Relaxed structures from a DFT study of these cases:
- an O vacancy near the interface of amorphous HfO2 on amorphous InGaZn4O7
- an O vacancy with added H near the interface of amorphous HfO2 on amorphous InGaZn4O7

They can include metastable forms and reference structures, such as a clean host or a free molecule. Learned potentials proposed many of the starting structures, and made any amorphous part.

A periodic cell (Ga11HHf40In11O156Zn44, net moment 1 μB), relaxed in r2SCAN:
263
Lattice="11 0 0 0 11 0 0 0 26.5684" pbc="T T T"
O 4.377 8.593 0.145
O 10.949 7.077 0.525
O 2.945 6.45 0.665
In 1.482 2.46 0.865
O 6.766 8.946 0.914
O 9.724 9.454 0.868
Zn 7.314 7.079 1.076
Zn 0.164 10.746 1.061
O 6.163 5.522 1.311
Zn 5.888 1.762 1.429
O 1.284 4.431 1.477
Zn 2.852 8.335 1.463
O 5.148 10.948 1.533
O 1.847 9.924 1.56
In 8 10.485 1.566
O 10.853 1.534 2.023
Zn 4.421 5.995 1.978
Zn 3.318 0.02 2.208
Zn 10.188 7.882 2.151
O 7.785 1.407 2.311
O 2.609 1.817 2.52
Zn 5.525 9.123 2.5
O 5.384 3.211 2.575
O 8.891 4.092 2.642
Zn 6.911 4.332 2.688
O 8.434 7.2 2.735
Ga 9.29 2.328 2.756
O 4.229 7.783 2.888
Zn 1.484 5.152 3.211
O 3.453 5.391 3.607
O 0.123 6.511 3.606
O 7.067 9.928 3.571
Zn 0.958 1.825 3.737
In 3.74 3.184 3.764
O 10.208 9.162 3.946
In 9.061 5.66 4.09
O 4.01 10.578 4.063
Zn 8.16 8.539 4.288
Zn 5.833 0.233 4.378
O 9.95 1.862 4.5
O 1.716 3.501 4.461
O 7.102 4.866 4.607
Ga 3.615 7.018 4.622
O 2.186 8.361 4.603
Ga 0.397 7.947 4.745
Zn 10.137 10.918 4.747
O 5.065 2.038 5.041
O 1.253 0.281 5.21
Ga 2.753 10.025 5.212
Zn 6.388 3.356 5.483
O 8.283 7.187 5.639
O 5.074 7.386 5.694
O 10.066 4.954 5.832
Zn 1.063 4.722 5.896
Zn 9.566 3.069 6.078
Zn 6.531 6.129 6.081
O 2.438 6.094 6.215
O 6.146 10.833 6.371
O 9.297 10.674 6.465
O 0.127 7.825 6.56
Ga 1.254 1.444 6.665
Zn 5.443 8.979 6.717
Zn 4.767 1.281 6.782
O 7.794 2.448 6.763
O 0.461 3.036 6.93
O 5.355 4.503 6.872
O 3.334 9.464 6.924
Ga 7.776 0.542 7.017
In 9.453 6.536 7.309
O 2.905 1.129 7.385
Zn 3.718 5.304 7.475
Zn 2.02 7.709 7.481
Zn 10.343 9.419 7.463
H 0.24 0.673 7.83
O 7.629 5.538 7.956
In 6.601 3.666 8.415
O 6.364 8.355 8.351
O 5.248 2.016 8.519
Ga 2.712 10.497 8.456
O 1.172 9.393 8.573
Zn 0.673 3.934 8.721
O 10.68 5.575 8.725
O 7.669 0.303 8.82
O 3.388 6.996 8.842
O 9.402 8.332 8.807
O 2.631 4.179 8.869
Zn 3.375 2.415 9.226
Zn 4.66 8.36 9.435
Ga 0.308 1.002 9.477
In 6.762 6.478 9.607
O 4.18 10.245 9.62
Zn 5.741 0.557 9.681
O 2.095 0.825 9.825
O 10.722 2.658 9.835
In 7.717 9.359 9.818
O 5.321 4.948 10.012
O 10.122 10.938 10.32
O 7.371 3.181 10.428
In 3.261 5.569 10.441
In 10.955 8.994 10.352
Zn 8.236 1.404 10.463
Ga 10.302 5.973 10.453
O 8.453 6.179 10.89
O 6.067 8.028 10.86
O 0.627 7.145 10.982
O 4.102 2.125 11.058
O 6.912 0.005 11.151
Zn 5.574 3.427 11.364
O 8.982 8.922 11.517
In 3.342 0.015 11.553
Zn 8.428 4.329 11.648
O 10.428 4.616 11.728
Zn 10.774 2.695 11.795
O 1.582 9.81 11.867
O 2.284 4.623 12.076
O 3.727 6.909 12.113
Zn 2.088 7.98 12.175
Zn 9.414 10.691 12.239
O 9.095 1.645 12.299
Zn 2.75 2.702 12.396
Zn 8.315 7.432 12.558
Ga 5.183 7.974 12.573
O 4.708 9.759 12.605
O 1.023 1.845 12.966
Zn 6.371 10.809 12.987
Zn 0.579 5.468 13.086
O 5.146 4.045 13.177
O 6.562 7.057 13.421
O 3.706 0.96 13.473
O 8.188 4.138 13.57
Zn 3.493 5.158 13.604
Zn 1.04 10.904 13.7
O 6.545 1.647 13.808
O 1.384 7.151 13.763
Ga 8.274 2.307 13.879
O 9.555 6.696 13.889
O 10.213 10.01 13.87
Zn 6.486 5.118 13.978
Zn 10.748 8.158 14.337
O 7.167 9.604 14.298
O 2.95 3.235 14.39
O 10.932 4.29 14.636
Zn 4.076 10.281 14.619
Hf 4.803 2.264 14.686
O 4.522 8.23 14.737
O 2.173 9.742 14.862
Hf 1.141 2.718 14.991
O 9.322 1.548 15.187
Hf 9.277 5.281 15.342
O 3.098 5.777 15.432
Hf 2.58 7.734 15.414
Hf 8.75 10.346 15.377
Hf 6.512 7.865 15.536
O 0.99 0.88 15.605
O 7.261 5.913 15.617
O 4.762 0.706 16.023
O 5.096 3.786 16.043
O 8.475 8.362 16.118
O 8.194 3.775 16.23
O 0.648 7.945 16.156
O 7.537 0.476 16.548
O 10.26 10.009 16.618
O 1.835 3.334 16.812
Hf 1.315 10.292 16.869
O 5.367 6.575 17.018
O 5.88 9.113 17.022
Hf 3.384 4.661 17.123
O 9.81 6.034 17.128
Hf 8.729 2.085 17.227
O 2.903 8.795 17.178
Hf 6.595 4.725 17.377
Hf 10.104 8.038 17.469
Hf 5.842 0.082 17.67
O 1.944 0.711 18.087
O 10.244 3.522 18.064
Hf 4.463 7.933 18.191
O 10.147 1.036 18.297
O 7.234 2.867 18.331
O 2.965 6.245 18.324
Hf 0.901 2.315 18.518
O 4.878 4.278 18.504
O 0.338 9.391 18.642
O 7.674 5.819 18.742
O 8.749 8.664 18.919
O 7.482 0.286 19.013
O 4.718 9.888 18.969
O 5.081 1.495 19.211
O 2.303 3.806 19.226
Hf 9.556 5.115 19.188
O 0.267 6.836 19.314
Hf 9.348 10.607 19.566
O 5.617 7.419 19.832
Hf 4.176 3.232 20.087
Hf 1.824 5.672 20.094
Hf 7.193 1.984 20.321
Hf 7.647 7.687 20.294
O 8.636 3.633 20.381
Hf 1.057 8.773 20.38
O 0.617 1.996 20.518
O 2.731 7.568 20.634
O 2.379 10.314 20.56
Hf 4.34 10.97 20.561
O 10.931 4.667 20.738
O 8.969 1.115 20.851
O 8.962 6.399 20.94
O 5.883 3.411 21.113
O 10.861 10.34 21.052
O 3.317 1.67 21.185
O 3.566 5.002 21.193
O 8.331 9.509 21.284
O 6.146 0.512 21.435
Hf 9.998 2.735 21.57
Hf 4.672 7.362 21.671
Hf 1.567 0.715 21.84
O 4.686 9.433 21.892
O 10.94 7.975 22.054
O 6.689 7.976 22.16
O 1.391 5.923 22.312
Hf 10.2 5.886 22.475
O 5.731 5.869 22.645
O 7.837 2.519 22.671
Hf 6.566 10.029 22.721
Hf 9.862 9.853 22.84
O 10.826 1.141 22.949
O 1.72 3.241 22.967
Hf 6.528 4.053 22.979
O 1.63 9.708 22.994
Hf 2.944 4.667 23.142
O 10.284 3.928 23.204
O 8.256 5.466 23.439
O 3.554 7.258 23.366
Hf 1.526 7.698 23.451
O 4.609 3.465 23.636
O 8.262 10.869 23.563
O 2.354 0.98 23.781
O 8.82 8.243 23.77
Hf 7.087 7.059 24.088
O 5.705 0.573 24.231
Hf 0.522 2.452 24.496
O 10.946 6.701 24.455
O 6.034 8.872 24.51
Hf 7.74 1.49 24.657
O 10.766 9.651 24.724
Hf 4.047 1.864 24.853
Zn 9.119 4.127 24.9
O 2.45 5.648 24.866
O 7.166 3.559 24.978
Hf 1.826 10.412 24.988
O 9.528 2.072 25.111
O 5.583 6.096 25.257
O 2.134 8.395 25.278
Hf 3.892 7.14 25.48
O 2.378 2.887 25.6
Hf 9.844 8.068 25.624
O 10.96 4.089 25.734
O 3.643 0.002 25.767
O 8.178 6.977 25.897
O 0.806 0.846 26.054
Hf 5.538 10.161 26.069
O 7.267 0.365 26.317
Zn 5.888 4.375 26.27
O 5.096 2.573 26.379
Hf 1.09 5.596 26.411

A periodic cell (Ga11HHf40In11O156Zn44, charge +3), relaxed in r2SCAN:
263
Lattice="11 0 0 0 11 0 0 0 26.5684" pbc="T T T"
O 4.356 8.553 0.225
O 10.941 7.111 0.612
In 1.443 2.483 0.828
O 2.824 6.444 0.857
O 6.787 8.888 0.928
O 9.694 9.497 0.859
Zn 0.18 10.733 1.006
Zn 7.382 7.037 1.085
O 6.242 5.494 1.349
Zn 5.894 1.748 1.406
O 1.089 4.42 1.449
Zn 2.822 8.373 1.493
In 7.953 10.482 1.568
O 5.153 10.921 1.577
O 1.815 9.944 1.718
O 10.854 1.494 1.994
Zn 4.519 5.987 1.969
Zn 10.175 8.04 2.14
Zn 3.329 0.051 2.221
O 7.768 1.348 2.427
O 2.597 1.896 2.529
Zn 5.516 9.069 2.471
O 5.427 3.219 2.571
O 8.918 3.992 2.657
Zn 6.963 4.311 2.731
Zn 1.774 5.63 2.669
Ga 9.311 2.231 2.789
O 8.58 7.082 2.804
O 4.261 7.706 2.931
Zn 0.99 1.645 3.647
O 3.463 5.277 3.597
O 7.068 9.817 3.574
In 3.807 3.12 3.796
O 0.371 6.226 3.952
O 10.29 9.029 3.976
In 9.267 5.488 4.056
O 4.006 10.629 4.089
Zn 8.167 8.425 4.227
Zn 5.871 0.171 4.36
O 10.067 1.795 4.509
Ga 3.707 6.953 4.639
O 2.247 8.295 4.611
O 7.278 4.955 4.669
Ga 0.472 7.883 4.846
Zn 10.249 10.825 4.816
O 5.228 2.056 5.008
O 1.911 3.049 5.05
O 1.264 0.174 5.158
Ga 2.767 9.981 5.199
Zn 6.511 3.403 5.467
Zn 1.166 4.882 5.456
O 5.167 7.379 5.695
O 10.223 4.68 5.907
O 8.465 7.356 5.852
O 2.601 6.023 6.094
Zn 9.672 2.783 6.213
Zn 6.611 6.152 6.158
Ga 1.57 1.688 6.28
O 9.055 10.612 6.295
O 6.061 10.791 6.367
Zn 4.857 1.355 6.746
O 0.227 7.807 6.687
O 7.801 2.441 6.781
O 5.436 4.501 6.848
Zn 5.345 8.957 6.808
Ga 7.654 0.558 7.004
Zn 9.115 8.901 7.019
O 3.232 9.381 6.955
O 3.014 1.088 7.19
In 9.609 6.242 7.32
Zn 2.187 7.566 7.331
O 0.19 2.063 7.424
Zn 3.8 5.265 7.476
H 0.668 9.324 7.677
O 7.684 5.536 7.949
O 6.244 8.355 8.417
O 0.962 9.853 8.449
Ga 2.736 10.625 8.379
O 5.232 2.087 8.506
In 6.613 3.703 8.455
O 3.422 6.948 8.723
O 7.555 0.31 8.792
Zn 0.739 3.921 8.842
O 2.648 4.2 8.825
O 10.8 5.564 8.805
O 9.186 8.295 8.807
Ga 0.222 1.197 9.213
Zn 3.372 2.451 9.22
O 2.022 0.976 9.606
In 6.84 6.572 9.595
O 4.114 10.291 9.619
Zn 5.679 0.668 9.731
Zn 4.553 8.347 9.685
O 10.665 2.779 9.916
In 7.562 9.461 9.905
O 5.381 5.018 9.991
O 10.034 0.137 10.122
In 10.721 9.155 10.146
Zn 8.293 1.433 10.437
O 7.399 3.216 10.425
In 3.322 5.633 10.421
Ga 10.354 6.076 10.508
O 0.574 7.41 10.796
O 8.502 6.212 10.886
O 6.223 8.098 10.939
O 4.103 2.169 11.033
O 6.873 0.146 11.162
Zn 5.607 3.464 11.378
O 3.717 7.449 11.512
O 8.973 9.065 11.492
In 3.326 0.093 11.557
Zn 8.51 4.369 11.639
Zn 10.799 2.751 11.832
O 10.546 4.728 11.761
O 1.518 10.04 11.83
Zn 1.973 8.172 12.03
O 2.472 4.768 12.131
Zn 9.501 10.79 12.236
O 9.122 1.701 12.307
Zn 2.788 2.765 12.436
Zn 8.287 7.531 12.539
Ga 5.147 8.067 12.611
O 4.74 9.878 12.607
O 1.052 1.948 12.995
Zn 6.404 10.88 13.014
O 5.168 4.064 13.182
Zn 0.647 5.52 13.159
O 6.535 7.062 13.385
O 3.718 1.054 13.455
O 8.229 4.174 13.544
O 1.448 7.239 13.629
Zn 1.047 10.975 13.709
O 6.575 1.694 13.847
Zn 3.536 5.048 13.813
Ga 8.303 2.352 13.898
Zn 6.529 5.145 13.949
O 9.54 6.756 13.862
O 10.229 10.054 13.86
Zn 10.758 8.198 14.284
O 7.197 9.601 14.26
O 2.95 3.246 14.448
O 4.506 8.184 14.589
Zn 4.067 10.335 14.586
Hf 4.825 2.275 14.727
O 10.955 4.362 14.653
O 2.189 9.79 14.852
Hf 1.123 2.756 15.04
O 9.354 1.577 15.191
Hf 9.281 5.34 15.341
Hf 2.561 7.772 15.362
Hf 8.763 10.356 15.375
O 3.04 5.809 15.502
Hf 6.523 7.877 15.505
O 0.995 0.907 15.616
O 7.263 5.935 15.605
O 4.762 0.7 16.01
O 5.076 3.823 16.052
O 0.629 7.902 16.078
O 8.468 8.379 16.119
O 8.209 3.803 16.211
O 7.553 0.481 16.544
O 10.287 10.006 16.594
O 1.825 3.362 16.851
Hf 1.336 10.315 16.877
O 5.356 6.572 17.003
O 5.841 9.121 16.955
O 9.804 6.046 17.148
O 2.908 8.779 17.136
Hf 8.746 2.108 17.214
Hf 3.367 4.692 17.207
Hf 6.59 4.724 17.369
Hf 10.115 8.05 17.451
Hf 5.848 0.074 17.663
O 1.953 0.727 18.095
O 10.237 3.522 18.073
Hf 4.465 7.924 18.175
O 10.139 1.027 18.298
O 7.227 2.85 18.306
O 2.984 6.274 18.42
Hf 0.894 2.318 18.535
O 4.883 4.267 18.527
O 0.374 9.369 18.609
O 7.658 5.814 18.749
O 8.768 8.64 18.93
O 7.462 0.246 19.015
O 4.733 9.871 18.955
O 5.086 1.482 19.219
Hf 9.539 5.114 19.197
O 2.304 3.816 19.251
O 0.281 6.834 19.359
Hf 9.331 10.598 19.557
O 5.587 7.406 19.852
Hf 4.17 3.215 20.107
Hf 1.809 5.657 20.164
Hf 7.171 1.957 20.298
Hf 7.63 7.669 20.295
O 8.618 3.606 20.377
Hf 1.03 8.742 20.377
O 0.599 1.982 20.527
O 2.369 10.286 20.539
Hf 4.332 10.939 20.554
O 10.909 4.662 20.762
O 2.666 7.541 20.788
O 8.941 1.085 20.857
O 8.941 6.377 20.951
O 10.839 10.302 21.043
O 5.883 3.385 21.123
O 3.307 1.642 21.174
O 3.568 4.987 21.246
O 8.306 9.484 21.298
O 6.132 0.486 21.444
Hf 9.967 2.705 21.57
Hf 4.661 7.323 21.699
Hf 1.562 0.686 21.818
O 4.668 9.399 21.898
O 10.914 7.939 22.088
O 6.677 7.939 22.183
O 1.367 5.872 22.393
Hf 10.18 5.855 22.478
O 7.843 2.486 22.702
O 5.72 5.843 22.721
Hf 6.54 9.998 22.72
Hf 9.832 9.827 22.829
O 10.82 1.095 22.948
O 1.722 3.219 22.974
Hf 6.521 4.016 22.981
O 1.643 9.681 22.974
O 10.271 3.885 23.208
Hf 2.948 4.637 23.19
O 3.557 7.205 23.43
Hf 1.537 7.693 23.431
O 8.253 5.437 23.456
O 8.236 10.816 23.595
O 4.608 3.423 23.65
O 2.369 0.951 23.763
O 8.814 8.206 23.797
Hf 7.071 7.024 24.11
O 5.683 0.532 24.26
Hf 0.503 2.419 24.466
O 10.977 6.676 24.537
O 6.004 8.832 24.542
Hf 7.733 1.462 24.653
O 10.772 9.627 24.713
Hf 4.037 1.83 24.857
Zn 9.083 4.083 24.887
Hf 1.822 10.392 24.95
O 7.14 3.524 24.991
O 2.502 5.578 24.987
O 9.517 2.023 25.124
O 5.564 6.093 25.341
O 2.132 8.374 25.289
Hf 3.861 7.109 25.526
O 2.354 2.854 25.582
Hf 9.838 8.064 25.622
O 10.916 4.057 25.713
O 3.625 10.962 25.797
O 8.203 6.93 25.912
O 0.817 0.816 26.047
Hf 5.516 10.129 26.068
Zn 5.876 4.347 26.276
Hf 0.975 5.601 26.328
O 7.2 0.389 26.366
O 5.045 2.57 26.409

A periodic cell (Ga11HHf40In11O156Zn44, charge +1), relaxed in r2SCAN:
263
Lattice="11 0 0 0 11 0 0 0 26.5684" pbc="T T T"
O 4.356 8.538 0.184
O 10.922 7.062 0.588
O 2.885 6.394 0.737
O 9.672 9.453 0.845
In 1.44 2.405 0.902
O 6.76 8.869 0.933
Zn 7.335 7.003 1.092
Zn 0.153 10.695 1.058
O 6.186 5.452 1.315
Zn 5.849 1.727 1.455
O 1.155 4.383 1.459
Zn 2.84 8.287 1.5
O 1.842 9.882 1.561
In 7.937 10.454 1.571
O 5.144 10.891 1.572
Zn 4.442 5.883 1.975
O 10.859 1.447 2.057
Zn 10.062 7.926 2.112
Zn 3.302 10.975 2.236
O 7.757 1.364 2.317
Zn 5.515 9.026 2.495
O 2.571 1.793 2.566
O 5.337 3.21 2.562
O 8.894 4 2.689
Zn 6.921 4.264 2.703
Ga 9.295 2.234 2.778
O 8.46 7.039 2.779
O 4.25 7.656 2.9
Zn 1.605 5.345 2.954
O 3.42 5.256 3.609
O 7.057 9.812 3.596
In 3.746 3.064 3.821
Zn 0.993 1.539 3.855
O 10.202 8.922 3.888
O 0.261 6.164 4.037
O 3.941 10.529 4.092
In 9.109 5.493 4.177
Zn 8.137 8.406 4.314
Zn 5.778 0.094 4.398
O 9.902 1.714 4.493
O 7.104 4.819 4.625
Ga 3.649 6.948 4.634
O 2.218 8.271 4.572
Zn 10.102 10.737 4.677
Ga 0.443 7.872 4.785
O 1.846 3.071 4.938
O 5.15 1.972 5.017
O 1.046 10.962 5.072
Ga 2.624 10.019 5.217
Zn 6.437 3.293 5.494
Zn 1.028 4.898 5.726
O 8.405 7.046 5.656
O 5.123 7.343 5.69
O 10.08 4.637 5.989
Zn 9.572 2.756 6.137
O 2.564 6.045 6.138
Zn 6.56 6.075 6.111
O 9.053 10.407 6.274
O 6.015 10.743 6.395
H 0.217 0.721 6.584
O 0.225 7.807 6.635
Zn 4.765 1.288 6.777
O 7.735 2.331 6.776
Ga 1.738 2.54 6.78
Zn 5.321 8.905 6.803
O 5.383 4.467 6.889
Ga 7.68 0.412 6.955
O 2.864 1.051 6.989
O 3.173 9.388 6.955
O 0.011 1.477 7.182
Zn 2.157 7.631 7.341
In 9.493 6.467 7.365
Zn 10.25 9.4 7.378
Zn 3.775 5.321 7.532
O 7.639 5.536 7.984
Ga 2.654 10.675 8.313
In 6.605 3.671 8.444
O 6.274 8.337 8.411
O 5.185 2.055 8.528
O 0.803 10.111 8.501
Zn 0.826 4.023 8.552
O 10.783 5.623 8.734
O 7.596 0.262 8.76
O 3.425 7.034 8.751
O 9.358 8.356 8.794
O 2.763 4.342 9.03
Ga 0.286 1.034 9.163
Zn 3.401 2.558 9.33
Zn 5.719 0.566 9.638
O 2.129 1.05 9.627
In 6.806 6.551 9.622
Zn 4.585 8.402 9.635
O 4.095 10.31 9.563
O 10.832 2.744 9.663
In 7.68 9.409 9.833
O 5.406 5.03 10.09
O 10.031 0.188 10.252
In 10.855 9.205 10.286
Zn 8.295 1.416 10.4
O 7.419 3.202 10.406
Ga 10.39 6.076 10.448
In 3.355 5.714 10.498
O 8.531 6.226 10.87
O 0.625 7.379 10.852
O 6.251 8.135 10.93
O 6.905 0.119 11.121
O 4.122 2.224 11.122
Zn 5.642 3.474 11.405
In 3.339 0.143 11.501
O 9.013 9.059 11.507
Zn 10.846 2.709 11.601
Zn 8.547 4.363 11.604
O 3.745 7.487 11.572
O 10.564 4.689 11.681
O 1.529 10.037 11.812
Zn 2.01 8.173 12.086
O 2.461 4.834 12.216
Zn 9.459 10.83 12.239
O 9.131 1.766 12.284
Zn 2.76 2.822 12.434
Zn 8.312 7.52 12.504
Ga 5.196 8.122 12.589
O 4.741 9.92 12.589
O 1.022 1.986 12.939
Zn 6.418 10.909 12.966
Zn 0.659 5.501 13.103
O 5.175 4.081 13.22
O 6.555 7.102 13.385
O 3.679 1.052 13.472
O 8.232 4.215 13.524
Zn 1.057 0.002 13.674
O 1.427 7.246 13.663
O 6.577 1.718 13.824
Ga 8.311 2.389 13.865
Zn 3.548 5.064 13.857
Zn 6.539 5.184 13.924
O 9.541 6.771 13.862
O 10.225 10.085 13.854
Zn 10.749 8.22 14.276
O 7.171 9.646 14.264
O 2.935 3.252 14.456
O 10.949 4.382 14.64
O 4.508 8.213 14.592
Zn 4.066 10.351 14.563
Hf 4.814 2.281 14.707
O 2.185 9.801 14.833
Hf 1.097 2.76 15.001
O 9.341 1.608 15.178
Hf 9.278 5.353 15.322
Hf 2.565 7.789 15.359
Hf 8.75 10.389 15.357
O 3.033 5.829 15.534
Hf 6.518 7.899 15.501
O 0.978 0.908 15.578
O 7.257 5.955 15.598
O 4.767 0.717 16.006
O 5.045 3.818 16.066
O 0.628 7.975 16.089
O 8.463 8.404 16.098
O 8.19 3.823 16.204
O 7.545 0.506 16.541
O 10.253 10.044 16.604
O 1.784 3.356 16.832
Hf 1.308 10.317 16.845
O 5.368 6.599 16.999
O 5.841 9.138 16.961
O 9.801 6.069 17.128
O 2.899 8.794 17.135
Hf 8.731 2.13 17.206
Hf 3.34 4.67 17.21
Hf 6.575 4.742 17.358
Hf 10.095 8.07 17.441
Hf 5.841 0.089 17.66
O 1.924 0.729 18.069
O 10.226 3.542 18.06
Hf 4.456 7.935 18.171
O 10.121 1.054 18.301
O 7.215 2.864 18.304
O 2.978 6.273 18.406
Hf 0.874 2.321 18.528
O 4.875 4.286 18.529
O 0.345 9.388 18.612
O 7.654 5.818 18.738
O 8.746 8.65 18.913
O 4.715 9.884 18.949
O 7.455 0.258 19.013
O 5.068 1.49 19.209
O 2.3 3.818 19.222
Hf 9.533 5.123 19.193
O 0.272 6.844 19.346
Hf 9.327 10.604 19.555
O 5.588 7.422 19.837
Hf 4.167 3.22 20.101
Hf 1.802 5.666 20.146
Hf 7.173 1.968 20.304
Hf 7.627 7.681 20.295
O 8.62 3.613 20.37
Hf 1.025 8.753 20.371
O 0.602 1.989 20.527
O 2.358 10.3 20.543
Hf 4.321 10.95 20.552
O 10.907 4.662 20.745
O 2.672 7.553 20.747
O 8.943 1.093 20.85
O 8.937 6.386 20.946
O 10.837 10.313 21.047
O 5.873 3.387 21.12
O 3.302 1.652 21.186
O 3.556 4.984 21.218
O 8.312 9.487 21.28
O 6.126 0.493 21.429
Hf 9.969 2.713 21.575
Hf 4.657 7.334 21.684
Hf 1.554 0.691 21.84
O 4.658 9.411 21.89
O 10.919 7.948 22.069
O 6.668 7.957 22.172
O 1.365 5.877 22.354
Hf 10.175 5.864 22.485
O 7.833 2.493 22.678
O 5.726 5.843 22.663
Hf 6.527 10.015 22.725
Hf 9.834 9.822 22.833
O 10.81 1.111 22.947
O 1.718 3.211 23.002
Hf 6.517 4.021 22.986
O 1.636 9.684 22.99
O 10.269 3.901 23.203
Hf 2.941 4.638 23.166
O 8.242 5.436 23.449
O 3.552 7.199 23.399
Hf 1.533 7.684 23.43
O 8.237 10.828 23.568
O 4.599 3.431 23.656
O 2.334 0.946 23.793
O 8.815 8.197 23.775
Hf 7.064 7.029 24.096
O 5.679 0.532 24.228
Hf 0.506 2.405 24.506
O 10.962 6.669 24.501
O 6.011 8.836 24.524
Hf 7.719 1.449 24.664
O 10.758 9.615 24.713
Hf 4.023 1.828 24.866
Zn 9.095 4.082 24.889
O 2.463 5.576 24.92
O 7.15 3.518 24.981
Hf 1.813 10.373 24.992
O 9.508 2.025 25.116
O 5.565 6.063 25.282
O 2.123 8.35 25.278
Hf 3.863 7.084 25.514
O 2.352 2.825 25.645
Hf 9.831 8.042 25.619
O 10.926 4.054 25.721
O 3.631 10.957 25.781
O 8.174 6.941 25.902
O 0.783 0.795 26.061
Hf 5.511 10.111 26.075
O 7.229 0.314 26.315
Zn 5.878 4.325 26.268
O 5.088 2.522 26.389
Hf 1.022 5.575 26.37
